Relaxed structures from a DFT study of these cases:
- an O vacancy with added NH near the interface of amorphous HfO2 on amorphous In2O3
- an O vacancy near the interface of amorphous HfO2 on amorphous In2O3

They can include metastable forms and reference structures, such as a clean host or a free molecule. Learned potentials proposed many of the starting structures, and made any amorphous part.

A periodic cell (HHf40In52NO157, charge +4), relaxed in r2SCAN:
251
Lattice="11 0 0 0 11 0 0 0 26.2338" pbc="T T T"
O 10.903 9.486 0.02
Hf 7.723 8.152 0.227
Hf 5.515 5.525 0.265
O 9.528 7.175 0.312
O 5.851 9.493 0.262
O 10.93 4.568 0.484
O 3.826 6.485 0.536
In 9.812 0.206 0.634
O 1.077 0.82 0.553
In 1.781 5.662 0.635
O 7.732 0.872 0.744
O 2.701 3.671 0.983
O 2.764 9.657 1.156
In 0.756 2.844 1.315
In 5.734 0.362 1.385
In 4.338 8.314 1.407
O 3.789 1.283 1.586
O 6.446 7.243 1.636
O 8.664 9.362 1.69
O 9.912 1.966 1.877
In 10.706 8.367 1.902
In 7.936 2.845 1.998
O 5.548 4.636 2.042
O 1.506 7.291 2.101
In 2.139 0.172 2.457
O 6.104 2.04 2.646
In 4.199 3.089 2.681
O 1.057 4.891 2.899
O 8.195 4.672 3.113
O 0.198 10.225 3.081
O 1.377 2.002 3.248
O 5.598 10.181 3.238
In 7.461 9.198 3.34
In 6.396 5.985 3.403
O 4.276 7.494 3.409
In 10.125 5.359 3.524
O 10.066 7.466 3.742
In 2.389 6.475 3.818
In 10.316 1.438 3.899
O 8.272 1.949 4.07
O 3.517 4.53 4.175
O 7.171 7.563 4.485
O 2.679 10.573 4.5
In 6.338 0.967 4.555
O 4.335 2.016 4.65
In 1.596 3.626 4.62
O 10.451 3.474 4.719
In 4.229 9.071 4.83
In 0.798 9.589 5.027
O 7.852 10.409 4.979
In 8.218 3.659 5.301
O 2.253 8.063 5.314
O 6.34 5.041 5.357
O 9.197 5.504 5.634
O 1.342 5.588 5.598
In 8.977 7.54 5.618
O 10.739 0.491 5.697
In 4.756 3.729 5.832
In 3.196 0.893 6.113
O 6.681 2.461 6.187
O 5.105 10.736 6.162
O 1.84 2.579 6.423
O 10.376 8.906 6.482
O 4.634 7.944 6.637
In 9.026 10.595 6.641
In 10.757 4.892 6.89
In 6.036 6.381 6.996
In 2.616 6.716 7.02
O 7.581 7.897 7.156
O 4.199 5.217 7.331
O 9.686 3.08 7.431
In 0.349 1.593 7.522
O 4.199 2.355 7.498
O 1.914 10.89 7.603
In 6.02 1.398 7.829
In 5.792 9.405 7.76
O 7.466 10.842 8.061
O 1.472 4.941 8.172
O 10.037 6.404 8.219
O 10.192 0.08 8.424
In 0.407 9.25 8.548
In 2.909 3.585 8.554
O 7.219 5.238 8.604
O 1.663 7.624 8.615
O 4.79 0 9.036
In 8.289 7.168 9.043
O 6.038 7.846 9.13
In 8.61 3.511 9.197
O 1.46 2.135 9.397
O 6.601 2.544 9.534
In 2.706 0.318 9.561
In 0.553 6.014 9.679
O 9.566 8.817 9.712
In 8.734 10.87 9.976
In 5.889 4.592 10.057
O 10.13 4.469 10.178
O 3.974 4.093 10.299
O 1.467 9.877 10.405
O 9.203 1.908 10.631
In 5.612 1.037 10.847
O 6.833 10.309 10.85
In 0.195 2.84 11.058
In 6.08 8.424 11.073
O 3.41 6.905 11.175
O 7.87 7.251 11.242
O 3.617 1.034 11.325
O 1.416 4.637 11.396
N 4.725 6.756 11.466
O 0.448 7.11 11.458
O 7.298 4.437 11.575
In 9.696 8.293 11.815
In 1.934 8.551 11.898
O 9.105 10.313 12.051
In 3.268 4.843 12.183
In 8.219 2.74 12.471
H 4.791 6.714 12.497
O 6.676 1.353 12.569
O 0.905 1.598 12.735
O 10.123 3.712 12.916
In 0.142 5.504 12.953
In 7.718 5.915 12.956
In 3.013 1.948 13.064
O 5.963 8.78 13.128
O 4.472 3.445 13.152
O 0.306 9.022 13.308
In 7.273 10.448 13.261
O 9.49 6.864 13.438
O 3.237 8.888 13.457
In 10.405 10.898 13.543
O 9.26 1.597 14.027
O 3.818 5.948 13.991
O 1.62 3.954 14.1
O 7.3 3.66 14.326
O 6.316 6.201 14.454
O 3.701 0.813 14.597
Hf 0.157 2.639 14.588
O 8.938 9.454 14.642
Hf 4.64 7.988 14.696
O 0.717 6.359 14.788
In 2.292 10.259 14.784
Hf 5.365 4.219 14.857
O 6.972 0.356 15.174
O 0.614 0.524 15.15
Hf 10.459 7.994 15.189
Hf 2.401 5.468 15.529
O 6.382 8.519 15.621
Hf 8.006 2.184 15.668
O 9.749 3.59 15.711
O 1.242 8.773 15.76
O 3.586 3.812 15.902
O 3.948 9.619 16.053
Hf 4.979 0.569 16.23
O 5.92 2.552 16.241
O 9.106 6.44 16.154
O 3.457 7.108 16.241
Hf 7.145 6.816 16.463
Hf 8.122 10.016 16.524
O 9.239 0.761 16.604
O 0.982 2.467 16.557
O 5.766 5.276 16.676
O 9.949 9.015 16.949
Hf 9.398 4.713 17.32
Hf 0.191 0.816 17.425
O 1.817 5.037 17.394
Hf 2.412 8.489 17.398
O 8.08 3.178 17.527
O 6.323 10.747 17.503
O 3.665 1.094 17.604
Hf 2.622 3.096 17.678
O 7.537 8.339 17.703
O 1.461 10.313 17.943
Hf 6.295 3.952 18.052
O 0.822 7.43 18.118
O 7.666 5.608 18.254
O 4.455 3.383 18.554
O 10.658 4.454 18.775
O 8.587 10.236 18.819
O 1.544 1.66 18.935
O 10.125 1.551 19.035
Hf 10.203 8.603 18.978
O 3.254 9.018 19.201
Hf 6.61 9.657 19.158
Hf 2.969 0.12 19.419
Hf 1.286 5.8 19.38
O 5.846 7.852 19.49
O 2.179 3.868 19.644
O 3.218 6.252 19.59
O 9.076 7.255 19.857
O 5.007 10.731 19.911
Hf 0.268 2.925 20.148
O 6.165 4.468 20.089
Hf 7.174 6.407 20.249
Hf 8.989 0.564 20.427
O 10.594 9.974 20.365
Hf 4.137 3.651 20.538
O 7.252 1.786 20.58
O 0.503 7.496 20.595
Hf 4.064 7.64 20.589
O 3.692 1.687 20.796
O 7.242 10.233 21.056
O 0.337 4.928 21.169
O 2.013 10.707 21.232
O 9.623 2.473 21.34
O 8.488 5.131 21.27
Hf 5.676 0.768 21.548
O 5.509 6.603 21.573
Hf 7.513 3.472 21.827
Hf 0.914 9.1 21.827
Hf 9.933 6.537 21.855
O 1.128 2.457 21.989
O 3.243 4.713 21.979
O 7.848 7.57 21.994
O 5.424 2.84 22.14
O 2.804 8.024 22.111
O 9.33 0.129 22.389
O 10.045 8.521 22.672
O 4.3 10.91 22.731
Hf 2.529 1.061 22.822
Hf 8.077 9.553 22.899
Hf 1.362 4.437 23.019
O 6.528 4.756 23.208
O 0.672 6.453 23.192
Hf 10.275 1.761 23.29
Hf 6.569 6.773 23.419
O 6.816 0.303 23.508
O 8.268 2.763 23.512
Hf 4.496 4.383 23.604
O 6.194 8.806 23.643
O 0.856 0.54 23.789
O 3.043 2.812 23.805
O 9.221 6.266 23.902
O 1.19 8.99 23.895
O 10.815 3.631 24.027
O 4.648 6.395 24.085
Hf 2.668 7.278 24.09
O 2.536 5.205 24.498
Hf 5.063 10.287 24.539
Hf 10.481 7.856 24.722
O 8.6 9.008 24.819
O 3.174 0.426 24.867
O 9.398 1.097 25.024
O 3.551 8.902 24.972
Hf 7.467 1.75 25.088
In 9.413 4.7 25.301
O 5.002 3.869 25.505
O 6.953 6.534 25.455
O 5.515 1.124 25.568
O 1.255 7.27 25.633
Hf 1.807 10.114 25.566
In 3.588 2.247 25.863
O 7.873 3.558 26.171

A periodic cell (HHf40In52NO157, charge +3, net moment 1 μB), relaxed in r2SCAN:
251
Lattice="11 0 0 0 11 0 0 0 26.2338" pbc="T T T"
O 10.912 9.514 0.034
Hf 5.382 5.511 0.152
Hf 7.746 8.236 0.244
O 9.53 7.208 0.297
O 5.848 9.513 0.263
O 10.946 4.608 0.502
In 9.822 0.233 0.604
O 1.114 0.858 0.555
O 3.796 6.558 0.614
O 7.726 0.897 0.743
In 1.731 5.769 0.749
O 2.727 3.728 0.982
O 2.814 9.71 1.134
In 5.734 0.388 1.387
In 0.79 2.894 1.369
In 4.366 8.37 1.49
O 3.799 1.322 1.593
O 8.687 9.426 1.72
O 9.947 1.965 1.857
O 6.591 7.501 1.879
In 7.971 2.818 1.975
O 5.551 4.702 1.958
In 10.678 8.419 1.953
O 1.433 7.352 2.207
In 2.155 0.181 2.454
O 6.109 2.091 2.644
In 4.207 3.139 2.666
O 8.33 4.681 2.917
O 1.103 4.84 2.919
O 0.216 10.247 3.153
O 5.613 10.196 3.24
O 1.401 1.986 3.288
In 6.633 5.879 3.285
In 7.402 9.034 3.343
In 10.184 5.334 3.531
O 4.213 7.586 3.465
O 9.866 7.439 3.701
In 10.332 1.365 3.868
In 2.377 6.511 3.859
O 8.29 1.905 4.049
O 3.537 4.537 4.213
In 6.367 0.925 4.513
O 2.686 10.59 4.509
O 4.33 2.002 4.632
O 10.457 3.415 4.68
In 1.601 3.622 4.661
O 7.081 7.43 4.662
In 4.228 9.123 4.9
O 7.847 10.296 4.954
In 0.846 9.64 5.124
O 6.489 4.854 5.187
In 8.358 3.508 5.435
O 2.267 8.08 5.415
O 1.348 5.591 5.63
O 10.637 0.438 5.714
O 9.252 5.461 5.661
In 9.038 7.5 5.663
In 4.847 3.692 5.772
In 3.2 0.913 6.108
O 6.718 2.35 6.189
O 5.106 10.759 6.19
O 1.78 2.566 6.505
In 6.21 6.503 6.512
O 10.414 8.849 6.511
O 4.673 7.975 6.689
In 8.941 10.451 6.667
In 10.766 4.929 7.01
In 2.686 6.715 7.072
O 4.52 5.282 7.243
O 7.651 7.891 7.253
O 9.663 3.036 7.354
In 0.246 1.458 7.506
O 4.235 2.434 7.498
O 1.895 10.899 7.533
In 5.947 1.206 7.725
In 5.778 9.202 8.046
O 7.391 10.683 8.124
O 1.577 4.998 8.154
O 10.116 6.508 8.316
O 7.421 5.066 8.37
O 10.099 10.929 8.444
In 2.662 3.337 8.513
In 0.244 9.032 8.63
O 1.751 7.617 8.688
In 5.566 4.508 9.044
O 4.667 10.854 8.989
In 8.566 3.376 9.159
In 8.218 6.984 9.166
O 6.047 7.508 9.295
O 1.302 1.994 9.403
O 6.526 2.422 9.381
In 2.588 0.192 9.552
In 0.65 5.974 9.753
O 9.45 8.708 9.831
O 10.272 4.313 9.921
O 3.834 4.196 10.018
In 8.607 10.713 10.02
O 1.35 9.811 10.42
O 9.18 1.808 10.596
In 5.537 0.836 10.734
O 6.654 10.012 10.845
In 0.19 2.877 11.074
O 3.548 1.136 11.211
N 6.275 4.484 11.208
O 7.592 4.272 11.28
In 5.869 7.997 11.29
O 3.799 7.247 11.402
O 1.549 4.659 11.479
O 7.877 6.998 11.451
O 0.487 7.116 11.491
In 3.536 5.263 11.842
H 5.786 3.873 11.893
In 9.657 8.234 11.921
In 2.061 8.505 11.868
O 8.974 10.288 12.117
O 6.578 1.258 12.438
In 8.233 2.485 12.4
O 0.891 1.829 12.769
O 9.882 4.017 12.843
In 3.012 2.173 12.943
O 4.372 3.739 13.042
In 0.347 5.55 13.049
In 8.176 5.529 13.153
O 5.853 8.707 13.229
In 7.105 10.347 13.225
O 0.251 9.062 13.326
O 3.151 9.056 13.518
O 9.666 6.894 13.576
In 10.266 10.85 13.652
O 9.289 1.667 14.005
O 7.206 3.569 14.056
O 4.072 6.08 14.216
O 1.481 4.093 14.268
O 3.655 1.036 14.533
O 6.78 6.043 14.574
Hf 0.122 2.703 14.667
O 8.859 9.425 14.715
Hf 5.359 4.391 14.83
O 0.904 6.566 14.804
Hf 4.542 8.13 14.769
In 2.266 10.44 14.777
O 6.926 0.422 15.109
O 0.546 0.599 15.141
Hf 10.534 8.067 15.236
Hf 7.945 2.294 15.626
O 9.637 3.728 15.64
Hf 2.481 5.574 15.597
O 6.227 8.467 15.828
O 1.26 8.924 15.785
O 3.585 3.866 15.889
O 3.921 9.812 16.021
Hf 4.921 0.671 16.18
O 5.92 2.685 16.193
O 9.267 6.587 16.306
O 3.387 7.256 16.372
Hf 7.181 6.886 16.476
Hf 8.098 10.152 16.526
O 9.15 0.922 16.554
O 0.863 2.492 16.601
O 5.702 5.407 16.691
O 10.101 9.516 16.971
Hf 9.392 4.787 17.34
Hf 0.103 0.757 17.434
O 1.781 5.097 17.405
O 6.255 10.773 17.448
O 8.032 3.271 17.493
Hf 2.291 8.553 17.475
O 3.658 1.213 17.59
Hf 2.565 3.137 17.665
O 7.864 8.42 17.752
O 1.567 10.439 17.928
Hf 6.243 4.048 18.021
O 0.663 7.523 18.147
O 7.649 5.665 18.255
O 4.403 3.478 18.534
O 10.629 4.481 18.799
O 8.461 10.438 18.807
O 1.509 1.705 18.934
Hf 9.924 8.656 18.852
O 10.099 1.566 19.039
Hf 6.558 9.716 19.127
O 3.228 9.069 19.252
Hf 2.946 0.18 19.408
Hf 1.226 5.852 19.416
O 5.858 7.87 19.427
O 2.14 3.911 19.643
O 3.16 6.315 19.593
O 9.062 7.213 19.914
O 4.992 10.803 19.879
Hf 0.249 2.945 20.147
O 6.127 4.511 20.084
Hf 7.145 6.437 20.274
O 10.492 9.917 20.275
Hf 8.94 0.621 20.435
Hf 4.095 3.679 20.517
O 7.211 1.812 20.586
Hf 4.051 7.674 20.592
O 0.522 7.439 20.687
O 3.653 1.723 20.802
O 7.19 10.236 21.054
O 0.307 4.927 21.195
O 1.939 10.743 21.206
O 9.589 2.502 21.334
O 8.448 5.143 21.298
Hf 5.642 0.79 21.553
O 5.502 6.674 21.616
Hf 7.476 3.491 21.828
Hf 0.861 9.105 21.78
Hf 9.9 6.547 21.867
O 1.086 2.47 21.998
O 3.212 4.742 21.96
O 7.828 7.597 22.011
O 5.386 2.869 22.136
O 2.79 8.024 22.116
O 9.325 0.133 22.373
O 10.025 8.537 22.673
O 4.266 10.898 22.708
Hf 2.487 1.061 22.818
Hf 8.056 9.569 22.891
Hf 1.32 4.446 23.04
O 6.507 4.767 23.227
Hf 10.245 1.779 23.285
O 0.561 6.425 23.287
O 6.78 0.313 23.484
O 8.227 2.744 23.486
Hf 6.626 6.766 23.482
Hf 4.459 4.388 23.567
O 6.207 8.798 23.69
O 0.823 0.565 23.799
O 2.994 2.824 23.796
O 9.076 6.307 23.927
O 1.179 9 23.868
O 10.767 3.647 24.043
Hf 2.658 7.297 24.095
O 4.685 6.367 24.19
O 2.544 5.232 24.461
Hf 5.052 10.294 24.53
Hf 10.482 7.877 24.725
O 3.157 0.429 24.843
O 8.614 9.068 24.826
O 3.555 8.911 24.946
O 9.363 1.099 25.005
Hf 7.44 1.772 25.083
In 9.412 4.755 25.342
O 4.97 3.82 25.456
O 5.498 1.12 25.565
O 6.89 6.593 25.592
Hf 1.814 10.101 25.574
O 1.282 7.337 25.651
In 3.532 2.236 25.863
O 7.883 3.554 26.139

A periodic cell (HHf40In52NO157, charge +4, net moment 2 μB), relaxed in r2SCAN:
251
Lattice="11 0 0 0 11 0 0 0 26.2338" pbc="T T T"
Hf 7.708 8.158 0.179
O 5.819 9.482 0.246
Hf 5.572 5.46 0.27
O 9.509 7.166 0.252
O 10.944 4.586 0.415
In 1.79 5.68 0.491
O 3.882 6.422 0.517
In 9.802 0.235 0.619
O 1.035 0.829 0.565
O 7.694 0.899 0.739
O 2.683 3.673 0.979
O 2.757 9.654 1.114
In 4.295 8.279 1.343
In 5.689 0.345 1.369
In 0.726 2.897 1.375
O 3.746 1.267 1.579
O 6.488 7.226 1.629
O 8.642 9.364 1.643
In 10.703 8.317 1.844
O 9.875 1.996 1.892
In 7.885 2.842 1.991
O 1.463 7.191 2.041
O 5.572 4.585 2.051
In 2.093 0.135 2.434
O 6.064 2.008 2.652
In 4.171 3.061 2.653
O 0.944 4.706 2.914
O 0.17 10.162 3.055
O 8.165 4.653 3.151
O 5.56 10.155 3.234
O 1.315 1.921 3.288
In 7.419 9.152 3.264
In 6.302 5.995 3.403
O 4.269 7.425 3.361
In 10.097 5.35 3.547
In 2.35 6.387 3.71
O 9.972 7.457 3.699
In 10.263 1.42 3.912
O 8.227 1.923 4.067
O 3.486 4.473 4.138
In 6.313 0.911 4.539
O 7.038 7.584 4.491
O 2.645 10.514 4.501
In 1.566 3.556 4.612
O 4.305 1.942 4.652
In 4.209 9.005 4.796
O 10.388 3.42 4.894
O 7.824 10.35 4.939
In 0.744 9.514 4.985
O 2.228 7.999 5.211
In 8.132 3.67 5.25
O 6.295 4.984 5.338
O 1.3 5.547 5.543
In 8.854 7.548 5.557
O 10.691 0.45 5.7
O 9.155 5.521 5.664
In 4.733 3.633 5.807
In 3.162 0.829 6.104
O 6.662 2.387 6.204
O 5.069 10.658 6.204
O 1.861 2.56 6.428
O 10.281 8.863 6.454
In 8.959 10.569 6.619
O 4.573 7.841 6.654
In 10.755 4.817 6.81
In 2.582 6.683 6.905
In 5.99 6.252 7.033
O 4.12 5.131 7.226
O 7.5 7.799 7.17
In 0.314 1.594 7.49
O 4.193 2.274 7.562
O 1.833 10.88 7.592
O 9.824 3.119 7.684
In 5.991 1.254 7.819
In 5.714 9.261 7.806
O 7.409 10.685 8.089
O 1.46 4.978 8.168
O 1.403 7.646 8.324
O 10.095 0.1 8.415
In 2.943 3.639 8.511
O 9.771 5.956 8.48
In 0.347 9.363 8.496
O 7.165 5.094 8.557
In 8.173 7.178 9.087
O 4.67 10.777 9.056
O 6.043 7.74 9.246
O 1.519 2.152 9.32
In 8.99 4.01 9.384
In 2.662 0.325 9.535
In 0.562 6.173 9.582
O 6.489 2.097 9.677
O 9.568 8.745 9.71
O 3.488 7.162 9.88
In 6.031 4.097 9.966
In 8.651 10.904 9.973
O 4.085 4.433 10.151
O 1.401 9.896 10.358
O 9.352 1.973 10.604
O 10.579 4.586 10.625
In 5.403 0.722 10.874
In 0.415 2.726 11.014
O 6.797 10.181 10.969
N 3.756 7.307 11.065
In 6.056 8.211 11.213
O 3.468 1.163 11.345
O 7.633 4.29 11.292
O 7.906 7.12 11.315
O 0.704 7.058 11.455
O 1.907 4.179 11.842
In 9.741 8.264 11.794
In 1.926 8.708 11.944
O 9.086 10.338 12.022
In 3.675 5.207 12.077
In 8.363 2.614 12.384
O 6.596 1.289 12.549
O 0.778 1.674 12.806
In 0.368 5.416 12.879
In 8.153 5.576 12.986
In 2.885 2.366 13.053
O 4.614 3.604 13.064
H 6.132 1.827 13.213
O 9.859 4.017 13.17
O 5.852 8.735 13.159
O 0.254 9.081 13.242
In 7.291 10.262 13.305
O 9.679 6.918 13.407
O 3.192 9.113 13.466
In 10.399 10.948 13.514
O 9.22 1.599 14.02
O 4.011 6.096 14.02
O 7.19 3.394 14.14
O 1.512 3.945 14.348
O 3.665 1.079 14.53
O 6.779 5.969 14.469
O 8.874 9.421 14.628
Hf 0.041 2.687 14.708
O 0.885 6.474 14.662
Hf 4.54 8.148 14.739
Hf 5.449 4.303 14.829
In 2.289 10.49 14.806
O 6.907 0.37 15.104
Hf 10.529 8.004 15.144
O 0.529 0.574 15.18
Hf 2.455 5.524 15.551
Hf 7.945 2.221 15.701
O 6.269 8.439 15.708
O 1.276 8.867 15.673
O 9.592 3.615 15.765
O 3.622 3.877 15.866
O 3.935 9.783 15.989
Hf 4.929 0.665 16.189
O 5.907 2.631 16.246
O 9.251 6.515 16.215
O 3.406 7.214 16.27
Hf 7.199 6.85 16.416
Hf 8.112 10.073 16.503
O 9.16 0.833 16.584
O 0.846 2.478 16.633
O 5.736 5.39 16.645
O 10.067 9.334 16.889
Hf 0.107 0.763 17.446
Hf 9.349 4.757 17.375
O 1.769 5.075 17.353
Hf 2.283 8.523 17.399
O 6.268 10.746 17.435
O 3.639 1.187 17.577
O 7.996 3.223 17.581
Hf 2.56 3.122 17.658
O 7.813 8.369 17.705
O 1.547 10.402 17.861
Hf 6.22 4.038 18.028
O 0.686 7.48 18.072
O 7.631 5.663 18.231
O 4.387 3.459 18.532
O 10.627 4.475 18.789
Hf 9.96 8.622 18.838
O 8.495 10.367 18.785
O 1.504 1.675 18.938
O 10.081 1.573 19.037
Hf 6.566 9.694 19.111
O 3.213 9.059 19.163
Hf 2.937 0.158 19.389
Hf 1.22 5.838 19.376
O 5.839 7.864 19.364
O 3.152 6.299 19.528
O 2.128 3.901 19.617
O 9.038 7.216 19.88
O 4.978 10.758 19.874
Hf 0.236 2.935 20.145
O 6.113 4.498 20.072
Hf 7.131 6.43 20.234
O 10.521 9.932 20.228
Hf 8.929 0.611 20.42
Hf 4.088 3.673 20.52
Hf 4.03 7.681 20.506
O 7.202 1.809 20.582
O 0.482 7.448 20.585
O 3.664 1.71 20.765
O 7.191 10.243 21.029
O 0.295 4.92 21.17
O 1.939 10.746 21.186
O 9.576 2.492 21.338
O 8.435 5.134 21.255
Hf 5.625 0.789 21.532
O 5.467 6.67 21.507
Hf 0.849 9.103 21.722
Hf 7.458 3.494 21.825
Hf 9.896 6.531 21.826
O 1.089 2.467 21.977
O 3.192 4.733 21.962
O 7.794 7.586 21.981
O 2.77 8.064 22.02
O 5.369 2.861 22.132
O 9.318 0.124 22.356
O 10.007 8.526 22.611
O 4.248 10.922 22.706
Hf 2.464 1.061 22.814
Hf 8.043 9.56 22.864
Hf 1.314 4.442 23.012
O 6.461 4.79 23.179
O 0.649 6.469 23.178
Hf 10.223 1.779 23.286
Hf 6.484 6.808 23.38
O 6.774 0.334 23.486
O 8.209 2.793 23.513
Hf 4.441 4.394 23.591
O 6.16 8.838 23.627
O 0.802 0.59 23.808
O 2.983 2.824 23.792
O 1.157 9.04 23.799
O 9.209 6.279 23.874
O 10.758 3.65 24
O 4.565 6.425 23.977
Hf 2.623 7.313 23.988
O 2.486 5.23 24.5
Hf 5.017 10.306 24.513
Hf 10.467 7.873 24.659
O 3.124 0.422 24.849
O 8.582 9.02 24.774
O 3.524 8.904 24.914
O 9.336 1.117 25.014
Hf 7.411 1.771 25.078
In 9.381 4.736 25.296
O 6.9 6.556 25.409
O 4.965 3.86 25.481
Hf 1.768 10.082 25.542
O 5.466 1.125 25.564
O 1.273 7.384 25.583
In 3.518 2.237 25.851
O 7.801 3.618 26.175
O 10.86 9.499 26.222

A periodic cell (HHf40In52NO157, charge +3, net moment 1 μB), relaxed in r2SCAN:
251
Lattice="11 0 0 0 11 0 0 0 26.2338" pbc="T T T"
O 9.513 7.16 0.247
Hf 7.71 8.149 0.178
O 5.821 9.476 0.246
Hf 5.592 5.456 0.281
O 10.951 4.587 0.412
In 1.801 5.68 0.488
O 3.896 6.418 0.506
In 9.805 0.235 0.621
O 1.035 0.829 0.565
O 7.696 0.899 0.738
O 2.686 3.673 0.978
O 2.761 9.657 1.11
In 4.294 8.275 1.339
In 5.689 0.343 1.368
In 0.73 2.901 1.381
O 3.746 1.268 1.578
O 6.497 7.2 1.614
O 8.648 9.364 1.633
In 10.714 8.313 1.844
O 9.875 1.998 1.891
In 7.885 2.85 2
O 1.481 7.191 2.034
O 5.575 4.584 2.065
In 2.091 0.136 2.434
O 6.065 2.006 2.643
In 4.171 3.06 2.659
O 0.952 4.707 2.911
O 0.179 10.154 3.052
O 8.165 4.662 3.154
O 5.564 10.156 3.224
O 1.319 1.925 3.288
In 7.434 9.175 3.262
In 6.303 6.001 3.418
O 4.278 7.425 3.351
In 10.103 5.343 3.553
In 2.352 6.39 3.715
O 9.977 7.448 3.686
In 10.26 1.435 3.917
O 8.223 1.947 4.064
O 3.49 4.479 4.139
In 6.312 0.923 4.54
O 7.052 7.602 4.472
O 2.652 10.523 4.495
O 4.313 1.954 4.648
In 1.568 3.562 4.622
In 4.216 9.007 4.789
O 10.391 3.427 4.881
O 7.833 10.381 4.924
In 0.754 9.526 4.994
O 2.236 8.005 5.198
In 8.141 3.679 5.275
O 6.309 5.005 5.363
O 1.311 5.552 5.543
In 8.86 7.547 5.549
O 10.686 0.459 5.697
O 9.174 5.525 5.664
In 4.748 3.648 5.809
In 3.168 0.831 6.106
O 6.671 2.387 6.208
O 5.074 10.654 6.187
O 1.86 2.549 6.424
O 10.275 8.876 6.43
O 4.577 7.841 6.628
In 8.955 10.566 6.619
In 10.765 4.851 6.833
In 2.606 6.693 6.912
In 5.99 6.262 7.1
O 4.126 5.133 7.231
O 7.531 7.797 7.16
In 0.308 1.595 7.492
O 4.202 2.269 7.531
O 1.826 10.87 7.582
O 9.824 3.134 7.67
In 5.992 1.252 7.822
In 5.7 9.255 7.806
O 7.4 10.674 8.081
O 1.471 4.957 8.158
O 1.323 7.628 8.235
O 10.082 0.103 8.412
In 2.947 3.615 8.507
O 9.786 5.968 8.515
In 0.332 9.362 8.502
O 7.173 5.058 8.564
O 4.66 10.778 9.032
In 8.171 7.191 9.106
O 6.035 7.685 9.176
O 1.514 2.124 9.315
In 9.006 4.026 9.387
In 2.65 0.292 9.54
In 0.633 6.169 9.591
O 6.505 2.058 9.687
O 9.55 8.768 9.713
O 3.319 7.104 9.908
In 6.032 4.066 9.975
In 8.62 10.892 9.974
O 4.077 4.269 10.161
O 1.411 9.846 10.356
O 9.353 1.961 10.606
O 10.609 4.574 10.616
In 5.397 0.689 10.872
In 0.416 2.709 11.013
O 6.75 10.112 10.959
N 3.809 7.229 11.116
In 5.886 8.155 11.19
O 7.641 4.285 11.284
O 7.856 7.143 11.319
O 3.461 1.114 11.355
O 0.661 7.049 11.459
In 9.734 8.267 11.79
O 1.911 4.136 11.861
In 1.988 8.62 11.917
In 3.654 5.259 12.033
O 9.063 10.337 12.023
In 8.359 2.609 12.383
O 6.605 1.257 12.538
O 0.777 1.667 12.811
In 0.37 5.401 12.878
In 2.897 2.383 13.023
In 8.146 5.6 12.95
O 4.593 3.655 13.05
H 6.155 1.784 13.221
O 9.846 4.02 13.163
O 5.86 8.69 13.194
O 0.272 9.085 13.22
In 7.272 10.213 13.287
O 9.679 6.923 13.407
O 3.192 9.083 13.48
In 10.405 10.948 13.493
O 9.221 1.595 14.018
O 7.156 3.367 14.123
O 4.077 6.077 14.138
O 1.488 3.964 14.371
O 3.657 1.091 14.518
O 6.84 5.947 14.501
O 0.915 6.498 14.635
O 8.873 9.405 14.634
Hf 0.038 2.683 14.705
Hf 5.431 4.326 14.817
Hf 4.548 8.134 14.755
In 2.288 10.485 14.771
O 6.899 0.36 15.095
Hf 10.538 8.006 15.122
O 0.526 0.569 15.179
Hf 2.469 5.537 15.552
Hf 7.93 2.224 15.687
O 1.265 8.881 15.676
O 9.582 3.615 15.754
O 6.265 8.428 15.757
O 3.612 3.87 15.88
O 3.925 9.796 15.987
Hf 4.919 0.665 16.177
O 9.284 6.524 16.233
O 5.901 2.631 16.254
O 3.385 7.231 16.314
Hf 7.215 6.841 16.417
Hf 8.108 10.078 16.493
O 9.143 0.841 16.58
O 0.832 2.474 16.638
O 5.733 5.399 16.654
O 10.081 9.391 16.898
Hf 0.092 0.747 17.433
Hf 9.358 4.751 17.368
O 1.764 5.08 17.36
Hf 2.265 8.537 17.401
O 6.26 10.742 17.429
O 3.639 1.19 17.579
Hf 2.553 3.125 17.649
O 7.995 3.225 17.574
O 7.854 8.371 17.716
O 1.548 10.416 17.872
Hf 6.215 4.034 18.016
O 0.673 7.489 18.085
O 7.64 5.658 18.229
O 4.381 3.461 18.534
O 10.624 4.468 18.795
Hf 9.935 8.626 18.816
O 8.479 10.384 18.79
O 1.501 1.678 18.941
O 10.08 1.567 19.038
Hf 6.56 9.702 19.106
O 3.209 9.061 19.169
Hf 2.933 0.166 19.381
Hf 1.218 5.837 19.374
O 5.846 7.865 19.357
O 3.154 6.288 19.543
O 2.124 3.901 19.622
O 9.052 7.202 19.883
O 4.976 10.766 19.872
Hf 0.237 2.93 20.14
O 6.116 4.495 20.068
Hf 7.138 6.427 20.222
O 10.508 9.919 20.224
Hf 8.927 0.611 20.42
Hf 4.084 3.679 20.517
Hf 4.032 7.682 20.5
O 7.201 1.809 20.586
O 0.499 7.435 20.604
O 3.662 1.715 20.771
O 7.183 10.244 21.033
O 0.291 4.915 21.176
O 1.933 10.751 21.187
O 9.575 2.492 21.339
O 8.432 5.134 21.261
Hf 5.622 0.792 21.53
O 5.473 6.668 21.497
Hf 0.847 9.102 21.713
Hf 7.455 3.495 21.825
Hf 9.9 6.528 21.823
O 1.086 2.466 21.982
O 3.19 4.731 21.968
O 7.796 7.59 21.977
O 2.779 8.069 22.019
O 5.368 2.862 22.134
O 9.32 0.123 22.359
O 10.01 8.524 22.611
O 4.25 10.922 22.707
Hf 2.462 1.06 22.813
Hf 8.044 9.559 22.862
Hf 1.314 4.441 23.012
O 6.46 4.789 23.181
O 0.653 6.466 23.185
Hf 10.223 1.781 23.285
Hf 6.482 6.809 23.369
O 6.776 0.334 23.494
O 8.208 2.793 23.515
Hf 4.441 4.394 23.595
O 6.16 8.838 23.624
O 0.802 0.593 23.812
O 2.984 2.822 23.795
O 1.159 9.042 23.794
O 9.214 6.278 23.872
O 10.757 3.649 24.002
O 4.561 6.429 23.958
Hf 2.625 7.314 23.981
O 2.488 5.229 24.504
Hf 5.019 10.305 24.513
Hf 10.47 7.872 24.656
O 3.125 0.421 24.849
O 8.584 9.015 24.772
O 3.526 8.903 24.912
O 9.338 1.12 25.016
Hf 7.412 1.77 25.081
In 9.384 4.741 25.299
O 6.901 6.554 25.396
O 4.97 3.861 25.484
Hf 1.769 10.079 25.541
O 5.466 1.124 25.565
O 1.279 7.389 25.583
In 3.52 2.237 25.853
O 7.799 3.626 26.18
O 10.862 9.498 26.22
